Relaxed structures from a DFT study of the etch step (*Ge)(*GeH)2GeH + HF(g) + H2O(g) → (*Ge)(*GeH)2GeF + H2(g) + H2O(g) (HF replacing H, with H2O as the proton's relay) on Ge(110), with one H on each top Ge atom

They can include metastable forms, forms that only their symmetry keeps from distorting, and reference structures, such as a clean host or a free molecule. Many lattices were held, and may come from another functional. Learned potentials proposed many of the starting structures, and made any amorphous part.

A slab (1 F, 60 Ge, 27 H and 1 O atoms), relaxed in r2SCAN+rVV10 with the first 24 atoms held:
89
Lattice="11.9997 0 0 0 11.3135 0 0 0 25" pbc="T T F"
H 2 0.518 6
H 6 0.518 6
H 10 0.518 6
H 0 3.724 6
H 4 3.724 6
H 8 3.724 6
H 2 6.175 6
H 6 6.175 6
H 10 6.175 6
H 0 9.381 6
H 4 9.381 6
H 8 9.381 6
Ge 2 1.414 7.253
Ge 6 1.414 7.253
Ge 10 1.414 7.253
Ge 0 2.828 7.253
Ge 4 2.828 7.253
Ge 8 2.828 7.253
Ge 2 7.071 7.253
Ge 6 7.071 7.253
Ge 10 7.071 7.253
Ge 0 8.485 7.253
Ge 4 8.485 7.253
Ge 8 8.485 7.253
Ge 2 -0.001 9.238
Ge 10 0 9.238
Ge -0.001 4.242 9.239
Ge 4 4.243 9.239
Ge 8.001 4.241 9.243
Ge 1.999 5.655 9.236
Ge 6.001 5.656 9.238
Ge 10 5.657 9.238
Ge -0.001 9.898 9.241
Ge 4.002 9.898 9.239
Ge 8.002 9.896 9.24
Ge 6.002 11.312 9.236
Ge 1.997 1.414 11.235
Ge 6 1.412 11.231
Ge 9.998 1.41 11.238
Ge 3.999 2.831 11.237
Ge 7.998 2.83 11.247
Ge 11.996 2.83 11.237
Ge 1.999 7.066 11.235
Ge 6.004 7.064 11.24
Ge 9.999 7.061 11.241
Ge -0.001 8.484 11.242
Ge 4.001 8.481 11.236
Ge 8.002 8.483 11.238
Ge 1.996 0.004 13.236
Ge 6.003 -0.001 13.225
Ge 10.005 0.006 13.241
Ge 0.003 4.235 13.24
Ge 4.002 4.243 13.237
Ge 6.009 5.647 13.239
Ge 9.999 5.641 13.235
Ge 2.002 5.654 13.233
Ge 0 9.896 13.239
Ge 3.999 9.907 13.223
Ge 8.007 9.901 13.23
Ge 8.002 4.217 13.267
Ge 2.002 1.432 15.214
Ge 5.99 1.414 15.206
Ge 10.01 1.404 15.24
Ge 4.004 2.813 15.208
Ge 11.996 2.81 15.22
Ge 2.001 7.079 15.215
Ge 6.016 7.095 15.209
Ge 10.01 7.07 15.209
Ge 0.003 8.467 15.218
Ge 4.002 8.466 15.19
Ge 8.023 8.474 15.206
Ge 8.003 2.777 15.251
H 5.93 0.495 16.438
H 2.01 0.521 16.467
H 10.038 0.486 16.48
H 0.005 3.722 16.471
H 4.012 3.716 16.466
H 7.986 3.689 16.501
H 2.017 6.179 16.476
H 6 6.204 16.48
H 10 6.173 16.472
H 0.002 9.366 16.478
H 3.984 9.384 16.452
H 8.04 9.384 16.458
H 5.399 9.811 17.7
F 7.938 0.228 18.152
H 7.218 10.927 18.265
O 6.016 9.837 18.446
H 6.357 8.939 18.517

A slab (1 F, 60 Ge, 27 H and 1 O atoms), relaxed in r2SCAN+rVV10 with the first 24 atoms held:
89
Lattice="11.9997 0 0 0 11.3135 0 0 0 25" pbc="T T F"
H 2 0.518 6
H 6 0.518 6
H 10 0.518 6
H 0 3.724 6
H 4 3.724 6
H 8 3.724 6
H 2 6.175 6
H 6 6.175 6
H 10 6.175 6
H 0 9.381 6
H 4 9.381 6
H 8 9.381 6
Ge 2 1.414 7.253
Ge 6 1.414 7.253
Ge 10 1.414 7.253
Ge 0 2.828 7.253
Ge 4 2.828 7.253
Ge 8 2.828 7.253
Ge 2 7.071 7.253
Ge 6 7.071 7.253
Ge 10 7.071 7.253
Ge 0 8.485 7.253
Ge 4 8.485 7.253
Ge 8 8.485 7.253
Ge 1.998 0 9.238
Ge 9.994 0.002 9.239
Ge 3.997 4.242 9.241
Ge 7.996 4.245 9.238
Ge 11.997 4.242 9.238
Ge 1.996 5.656 9.237
Ge 5.996 5.658 9.242
Ge 9.998 5.656 9.236
Ge 3.997 9.897 9.239
Ge 7.998 9.897 9.238
Ge 11.996 9.9 9.241
Ge 5.997 11.31 9.232
Ge 1.991 1.413 11.236
Ge 5.991 1.416 11.223
Ge 9.988 1.417 11.236
Ge 3.991 2.834 11.244
Ge 7.987 2.84 11.242
Ge 11.99 2.83 11.237
Ge 1.988 7.064 11.236
Ge 5.991 7.061 11.248
Ge 9.991 7.065 11.233
Ge 3.989 8.478 11.234
Ge 7.99 8.48 11.233
Ge 11.989 8.486 11.238
Ge 11.988 4.236 13.238
Ge 3.995 4.252 13.244
Ge 7.982 4.258 13.242
Ge 1.985 5.655 13.238
Ge 9.994 5.658 13.235
Ge 3.979 9.881 13.235
Ge 8 9.881 13.234
Ge 11.988 9.895 13.238
Ge 1.99 11.309 13.229
Ge 5.989 11.278 13.196
Ge 9.989 11.311 13.227
Ge 5.987 5.69 13.282
Ge 5.991 1.467 15.114
Ge 1.982 1.407 15.219
Ge 10.001 1.409 15.216
Ge 3.965 2.815 15.228
Ge 8.018 2.815 15.22
Ge 11.992 2.807 15.216
Ge 1.99 7.083 15.212
Ge 9.989 7.083 15.211
Ge 3.974 8.488 15.236
Ge 8.006 8.489 15.234
Ge 11.989 8.467 15.216
Ge 5.991 7.128 15.277
H 8.097 9.433 16.448
H 1.98 0.502 16.473
H 10.001 0.508 16.474
H 4.005 3.703 16.495
H 7.98 3.701 16.489
H 11.993 3.708 16.476
H 1.983 6.171 16.465
H 5.991 6.203 16.516
H 9.998 6.171 16.462
H 3.898 9.432 16.454
H 11.991 9.374 16.471
F 5.996 0.38 16.553
H 6.112 10.101 17.617
O 6.128 9.26 18.097
H 4.329 0.556 18.434
H 5.46 9.367 18.781
H 3.851 0.523 19.006

A slab (1 F, 60 Ge, 27 H and 1 O atoms), relaxed in r2SCAN+rVV10 with the first 24 atoms held:
89
Lattice="11.9997 0 0 0 11.3135 0 0 0 25" pbc="T T F"
H 2 0.518 6
H 6 0.518 6
H 10 0.518 6
H 0 3.724 6
H 4 3.724 6
H 8 3.724 6
H 2 6.175 6
H 6 6.175 6
H 10 6.175 6
H 0 9.381 6
H 4 9.381 6
H 8 9.381 6
Ge 2 1.414 7.253
Ge 6 1.414 7.253
Ge 10 1.414 7.253
Ge 0 2.828 7.253
Ge 4 2.828 7.253
Ge 8 2.828 7.253
Ge 2 7.071 7.253
Ge 6 7.071 7.253
Ge 10 7.071 7.253
Ge 0 8.485 7.253
Ge 4 8.485 7.253
Ge 8 8.485 7.253
Ge 2 0.001 9.238
Ge 5.998 -0.001 9.235
Ge 10 -0.001 9.238
Ge 3.996 4.243 9.24
Ge 7.997 4.243 9.238
Ge 11.998 4.241 9.24
Ge 1.996 5.657 9.238
Ge 5.996 5.655 9.237
Ge 9.999 5.656 9.238
Ge 0.001 9.898 9.242
Ge 3.998 9.898 9.238
Ge 7.999 9.899 9.239
Ge 1.996 1.413 11.237
Ge 5.996 1.416 11.228
Ge 9.996 1.413 11.235
Ge 3.995 2.833 11.243
Ge 7.996 2.834 11.237
Ge 11.996 2.831 11.24
Ge 1.997 7.063 11.239
Ge 5.992 7.065 11.236
Ge 10.001 7.069 11.235
Ge -0.001 8.486 11.242
Ge 3.994 8.485 11.236
Ge 7.996 8.48 11.233
Ge 2 0.007 13.239
Ge 5.998 -0.001 13.219
Ge 10.004 0 13.234
Ge 0.002 4.241 13.241
Ge 8.001 4.25 13.234
Ge 2.004 5.65 13.238
Ge 5.993 5.654 13.237
Ge 10.003 5.659 13.234
Ge 0.004 9.899 13.239
Ge 3.996 9.899 13.231
Ge 8 9.904 13.221
Ge 4 4.225 13.258
Ge 2.002 1.409 15.235
Ge 6.015 1.418 15.197
Ge 10.005 1.436 15.208
Ge 0.012 2.811 15.217
Ge 4.006 2.786 15.241
Ge 8.002 2.816 15.202
Ge 2.004 7.081 15.214
Ge 5.988 7.087 15.215
Ge 10.013 7.087 15.215
Ge 0.011 8.477 15.222
Ge 3.993 8.481 15.215
Ge 8.001 8.459 15.187
H 6.072 0.504 16.434
H 8.013 9.384 16.448
H 1.976 0.493 16.476
H 9.993 0.527 16.465
H 0 3.72 16.472
H 4.022 3.697 16.492
H 7.994 3.715 16.464
H 2.009 6.18 16.474
H 6.007 6.19 16.478
H 9.993 6.185 16.475
H 0.008 9.378 16.482
H 3.981 9.394 16.463
H 6.529 9.685 17.625
F 4.067 0.189 18.153
H 4.768 10.864 18.245
O 5.977 9.779 18.415
H 6.589 10.012 19.122

A slab (1 F, 60 Ge, 27 H and 1 O atoms), relaxed in r2SCAN+rVV10 with the first 24 atoms held:
89
Lattice="11.9997 0 0 0 11.3135 0 0 0 25" pbc="T T F"
H 2 0.518 6
H 6 0.518 6
H 10 0.518 6
H 0 3.724 6
H 4 3.724 6
H 8 3.724 6
H 2 6.175 6
H 6 6.175 6
H 10 6.175 6
H 0 9.381 6
H 4 9.381 6
H 8 9.381 6
Ge 2 1.414 7.253
Ge 6 1.414 7.253
Ge 10 1.414 7.253
Ge 0 2.828 7.253
Ge 4 2.828 7.253
Ge 8 2.828 7.253
Ge 2 7.071 7.253
Ge 6 7.071 7.253
Ge 10 7.071 7.253
Ge 0 8.485 7.253
Ge 4 8.485 7.253
Ge 8 8.485 7.253
Ge 2.001 0 9.239
Ge 0.001 4.242 9.24
Ge 3.999 4.24 9.24
Ge 8.001 4.244 9.238
Ge 2.002 5.657 9.239
Ge 5.999 5.656 9.238
Ge 10.002 5.658 9.238
Ge 0.002 9.898 9.241
Ge 4 9.899 9.24
Ge 8.002 9.898 9.24
Ge 6.001 11.311 9.236
Ge 10.001 11.312 9.238
Ge 2.001 1.407 11.242
Ge 6.001 1.41 11.233
Ge 10.001 1.409 11.237
Ge 0.001 2.827 11.237
Ge 4 2.825 11.236
Ge 8.002 2.828 11.235
Ge 2.005 7.069 11.238
Ge 6.001 7.07 11.236
Ge 10.005 7.071 11.236
Ge 0.006 8.49 11.243
Ge 4.003 8.489 11.242
Ge 8.002 8.486 11.241
Ge 6.002 0.003 13.233
Ge 0.01 4.239 13.236
Ge 4.005 4.224 13.239
Ge 8.005 4.252 13.226
Ge 2.013 5.652 13.233
Ge 5.996 5.653 13.231
Ge 10.01 5.656 13.232
Ge 0.011 9.898 13.246
Ge 4.002 9.899 13.244
Ge 8.002 9.901 13.24
Ge 10.007 11.31 13.236
Ge 2.006 0.009 13.253
Ge 2.008 1.426 15.246
Ge 5.997 1.42 15.217
Ge 10.016 1.425 15.213
Ge 0.012 2.818 15.219
Ge 4.001 2.814 15.233
Ge 8.006 2.796 15.181
Ge 2.01 7.075 15.217
Ge 6.005 7.085 15.208
Ge 10.006 7.081 15.211
Ge 0.009 8.463 15.221
Ge 4.004 8.472 15.226
Ge 8.007 8.47 15.216
H 8.016 3.714 16.447
H 4.008 3.774 16.445
H 1.994 0.515 16.493
H 6.041 0.513 16.459
H 9.998 0.524 16.473
H 11.989 3.729 16.472
H 2.014 6.165 16.471
H 6.011 6.171 16.466
H 10 6.173 16.467
H 0.008 9.363 16.482
H 4.01 9.376 16.483
H 8.003 9.367 16.478
H 6.689 3.328 17.777
F 4.141 1.612 18.212
H 4.874 2.207 18.348
O 6.079 3.28 18.528
H 5.729 4.174 18.616

A slab (1 F, 60 Ge, 27 H and 1 O atoms), relaxed in r2SCAN+rVV10 with the first 24 atoms held:
89
Lattice="11.9997 0 0 0 11.3135 0 0 0 25" pbc="T T F"
H 2 0.518 6
H 6 0.518 6
H 10 0.518 6
H 0 3.724 6
H 4 3.724 6
H 8 3.724 6
H 2 6.175 6
H 6 6.175 6
H 10 6.175 6
H 0 9.381 6
H 4 9.381 6
H 8 9.381 6
Ge 2 1.414 7.253
Ge 6 1.414 7.253
Ge 10 1.414 7.253
Ge 0 2.828 7.253
Ge 4 2.828 7.253
Ge 8 2.828 7.253
Ge 2 7.071 7.253
Ge 6 7.071 7.253
Ge 10 7.071 7.253
Ge 0 8.485 7.253
Ge 4 8.485 7.253
Ge 8 8.485 7.253
Ge 2.001 0.001 9.238
Ge 6.001 -0.001 9.239
Ge 10 0.001 9.237
Ge 0 4.242 9.24
Ge 4.003 4.243 9.238
Ge 8.001 4.243 9.238
Ge 2.001 5.655 9.237
Ge 6.002 5.658 9.237
Ge 10.001 5.657 9.238
Ge 0.001 9.901 9.237
Ge 4.001 9.899 9.24
Ge 8.001 9.899 9.241
Ge 2.002 1.415 11.235
Ge 6.007 1.409 11.239
Ge 10.002 1.408 11.239
Ge 0.001 2.83 11.239
Ge 4.006 2.828 11.235
Ge 8.005 2.83 11.236
Ge 2.003 7.07 11.234
Ge 6.005 7.073 11.23
Ge 10.005 7.069 11.236
Ge 0.004 8.489 11.235
Ge 4.004 8.489 11.239
Ge 8.006 8.49 11.243
Ge 1.998 0.001 13.232
Ge 11.998 4.245 13.236
Ge 4.002 4.256 13.221
Ge 8.005 4.251 13.227
Ge 1.997 5.663 13.234
Ge 6.004 5.665 13.228
Ge 10.004 5.667 13.241
Ge 0.001 9.894 13.238
Ge 3.998 9.903 13.238
Ge 6.008 11.305 13.236
Ge 10 11.306 13.237
Ge 8.005 9.88 13.261
Ge 1.997 1.43 15.211
Ge 6.016 1.433 15.205
Ge 10.007 1.424 15.211
Ge 0.001 2.822 15.219
Ge 4.006 2.808 15.183
Ge 8.016 2.822 15.202
Ge 1.997 7.089 15.213
Ge 5.987 7.083 15.21
Ge 10.005 7.065 15.239
Ge 8.002 8.446 15.247
Ge 3.996 8.476 15.212
Ge 11.993 8.468 15.218
H 3.99 3.722 16.449
H 5.934 6.159 16.448
H 2.016 0.53 16.472
H 6.002 0.549 16.472
H 9.997 0.526 16.474
H -0.001 3.722 16.479
H 8.026 3.73 16.456
H 10.03 6.147 16.479
H 2.006 6.178 16.467
H 0.004 9.379 16.47
H 3.999 9.379 16.47
H 7.991 9.358 16.496
H 5.424 4.121 17.697
F 7.949 5.876 18.169
H 7.222 5.272 18.285
O 6.01 4.188 18.465
H 6.357 3.298 18.593
